Crystal record: Ti4CuSi4 (C2/m)

The starting structure is a guess, made by putting other elements into another crystal's structure, and relaxing or resizing it with learned potentials.

We optimised the atoms and lattice with plane-wave r2SCAN in our DFT code, keeping the symmetry. We then ran the hybrid HSE06 (our DFT code) on the result. For comparison we relaxed it with PBEsol (our DFT code) and the machine-learned potential MACE-MPA-0.

Computing times, on virtual CPUs of a shared AMD EPYC server
Method | k-points | One run
r2SCAN (our DFT code) | 10×10×4 | 69 s on 1 CPU
r2SCAN (VASP) | 10×10×4 | not given
PBEsol (our DFT code) | 10×10×4 | 48 s on 1 CPU
r2SCAN (our DFT code, second run) | 10×10×4 | 47 s on 1 CPU
HSE06 (our DFT code) | 10×10×4 | 63 s on 8 CPUs
MACE-MPA-0 | n/a | under 1 s on 1 CPU
One run is the wall time to compute the 9-atom cell from scratch, at fixed geometry with those k-points, plus any analysis of its bands, orbitals and charges, which differs between methods.

HSE06 tends to make a metal's bands too wide and its moments too large, so a GGA is often nearer to measurement. The density of states is a broadened average over interpolated bands, and can be 20% or more from the value at the Fermi level itself.

The crystal is monoclinic, C2/m (No. 12), with a = 9.220 Å, b = 3.621 Å, c = 8.317 Å, β = 110.2°. Its sites are Si 4i (0.379, 0, 0.388), 4i (0.461, 0, 0.150); Ti 4i (0.102, 0, 0.379), 4i (0.755, 0, 0.159); Cu 2a (0, 0, 0).

Formation energy (eV/atom): r2SCAN gives −0.716, PBEsol gives −0.757, MACE-MPA-0 gives −0.662
Volume per atom (Å³): r2SCAN gives 14.48, PBEsol gives 14.26, MACE-MPA-0 gives 14.41
Bulk modulus (GPa): PBEsol gives 157, MACE-MPA-0 gives 148
Density of states at E_F (states/eV per atom): r2SCAN gives 0.46, HSE06 gives 0.34, PBEsol gives 0.50
Shear modulus (GPa): PBEsol gives 98, MACE-MPA-0 gives 87
Debye temperature from elasticity (K): PBEsol gives 619, MACE-MPA-0 gives 583
Highest phonon at Γ (cm⁻¹): PBEsol gives 472, MACE-MPA-0 gives 421

It has no band gap in r2SCAN, and the states at the Fermi level are mainly Ti d. It has none in HSE06 either.

At 0 K, PBEsol finds no imaginary vibration at the zone centre.